Relaxed crystal structures

ZrTaC2 (Fd-3m), relaxed in r2SCAN:
{"group": "Fd-3m", "origin": 2, "cell": {"a": 9.154}, "sites": [["Zr", "16c", 0, 0, 0], ["Ta", "16d", 0.5, 0.5, 0.5], ["C", "32e", 0.2548, 0.2548, 0.2548]]}

ZrTaC2 (I41/amd), relaxed in r2SCAN:
{"group": "I4_1/amd", "origin": 2, "cell": {"a": 4.574, "c": 9.158}, "sites": [["Zr", "4a", 0, 0.75, 0.125], ["Ta", "4b", 0, 0.25, 0.375], ["C", "8e", 0, 0.25, 0.1293]]}
